Relaxed structures from a DFT study of N on O's site next to Si on In's site in In2O3 (Ia-3); on the In site with 6 O at a mean 2.19 Å

They can include metastable forms, forms that only their symmetry keeps from distorting, and reference structures, such as a clean host or a free molecule. Many lattices were held, and may come from another functional. Learned potentials proposed many of the starting structures, and made any amorphous part.

A supercell with the defect (63 In, 1 N, 95 O and 1 Si atoms, charge +3, net moment 1 μB), relaxed in HSE06:
160
Lattice="0 -10.157 -10.157 0 -10.157 10.157 -10.157 0 10.157" pbc="T T T"
In -2.209 -10.15 -7.659
In -0.013 -7.615 -7.273
O -0.959 -11.571 -6.434
O -1.447 -8.815 -6.065
In -2.54 -12.318 -5.124
In -0.026 -10.102 -5.131
O -3.621 -8.843 -4.092
O -1.221 -13.716 -4.012
O -4.026 -11.579 -3.729
O -1.155 -11.291 -3.663
O -0.975 -6.518 -3.745
In -2.171 -15.234 -2.547
In -2.87 -10.188 -2.527
In -2.2 -5.087 -2.543
In -5.06 -12.691 -2.192
In -0.023 -7.637 -2.214
O -3.6 -14.228 -1.393
O -6.417 -11.132 -1.427
O -1.335 -9.247 -1.444
O -4.1 -8.745 -1.342
O -0.974 -3.676 -1.343
O -0.782 -13.587 -1.206
O -1.402 -16.488 -0.971
O -3.666 -11.496 -0.953
O -1.422 -6.456 -0.985
In -7.611 -12.356 -0.009
In -5.096 -10.148 0.005
In -2.568 -7.959 -0.003
In -5.056 -5.102 0.003
In -0.006 -5.1 -0.012
In -2.552 -2.885 -0.009
In -2.623 -12.991 0.121
In -0.082 -10.129 0.062
O -1.438 -1.334 0.942
O -3.647 -16.576 0.965
O -1.439 -11.488 1.013
O -6.503 -8.817 0.973
O -3.648 -6.42 0.977
O -0.98 -18.876 1.328
O -1.003 -8.717 1.349
O -1.362 -14.263 1.414
O -4.141 -13.833 1.374
O -6.055 -11.583 1.36
O -8.823 -11.129 1.41
O -3.744 -9.187 1.431
O -6.411 -6.05 1.429
O -1.337 -4.109 1.412
O -4.107 -3.656 1.357
In -0.014 -12.711 2.223
In -5.075 -7.616 2.201
In -0.001 -2.54 2.159
In -7.284 -10.157 2.524
In -2.872 -5.077 2.532
In -2.898 -15.246 2.564
In -2.225 -10.136 2.582
In -5.099 -12.697 2.905
In -5.059 -2.542 2.903
O -3.733 -0.96 3.647
O -4.118 -16.668 3.74
O -1.341 -16.204 3.657
O -6.427 -14.277 3.653
O -9.184 -13.805 3.732
O -0.982 -11.576 3.742
O -3.754 -11.141 3.671
O -8.814 -9.186 3.66
O -6.048 -8.742 3.729
O -4.099 -6.488 3.738
O -1.331 -6.035 3.667
O -6.395 -4.096 3.673
O -3.682 -13.898 4.131
O -6.555 -11.483 4.15
O -1.415 -8.8 4.117
O -8.739 -6.422 4.117
O -3.594 -3.741 4.143
In -7.598 -13.062 5.041
In -7.588 -7.935 5.043
In -5.07 -20.301 5.075
In -2.552 -17.429 5.081
In -5.098 -15.259 5.084
In -2.548 -12.366 5.097
In -0.009 -10.164 5.091
In -5.065 -10.147 5.067
In -2.539 -7.263 5.067
In -10.155 -5.075 5.088
In -5.063 -5.066 5.082
In -7.609 -2.874 5.098
O -3.653 -8.795 6.048
O -6.474 -6.419 6.046
O -6.55 -16.559 6.067
O -1.418 -13.9 6.054
O -8.887 -11.611 6.192
O -6.128 -13.828 6.433
O -4.143 -11.578 6.431
O -9.176 -8.764 6.398
O -0.949 -6.419 6.423
O -6.022 -3.646 6.431
O -6.41 -19.342 6.494
O -3.755 -16.219 6.503
O -8.978 -14.05 6.509
O -1.363 -11.132 6.513
O -6.4 -9.173 6.481
O -3.7 -6.014 6.5
O -8.8 -4.112 6.516
Si -10.138 -12.665 6.74
In -5.084 -17.78 7.285
In -0.001 -12.699 7.283
In -5.053 -7.595 7.266
In -7.305 -15.217 7.635
In -2.897 -10.154 7.619
In -7.916 -10.07 7.555
In -7.264 -5.083 7.62
In -10.14 -17.755 7.95
In -5.101 -12.716 7.952
N -10.113 -12.599 8.525
O -8.829 -16.156 8.732
O -3.74 -14.265 8.728
O -6.646 -11.207 8.742
O -1.36 -9.13 8.723
O -8.802 -6.127 8.725
O -6.058 -16.657 8.815
O -4.133 -8.746 8.808
O -6.038 -6.504 8.808
O -9.187 -1.41 8.814
O -8.739 -18.946 9.168
O -6.483 -13.916 9.2
O -3.745 -11.504 9.184
O -8.78 -8.957 9.162
O -6.449 -3.743 9.187
In 0 -10.141 10.142
In -2.547 -7.946 10.146
In -7.623 -7.3 10.145
In -7.595 -17.438 10.153
In -5.105 -10.149 10.154
In -5.066 -5.096 10.155
In -10.132 -15.301 10.263
In -7.533 -12.455 10.27
O -6.529 -8.835 11.104
O -8.728 -3.751 11.106
O -8.733 -13.923 11.17
O -8.821 -11.166 11.437
O -9.15 -16.693 11.522
O -6.038 -11.576 11.518
O -9.185 -6.525 11.482
O -3.755 -9.18 11.562
O -6.418 -6.073 11.563
In -5.083 -7.622 12.348
In -7.926 -15.255 12.74
In -7.281 -10.16 12.69
In -7.95 -5.087 12.659
In -10.152 -7.622 13.036
O -8.826 -9.214 13.783
O -9.17 -13.812 13.903
O -6.057 -8.738 13.881
O -8.716 -6.425 14.246
O -6.491 -11.496 14.266
In -7.614 -7.974 15.228
In -10.117 -5.106 15.191
O -8.742 -11.496 16.211
O -9.191 -8.72 16.561
In -7.961 -10.156 17.77
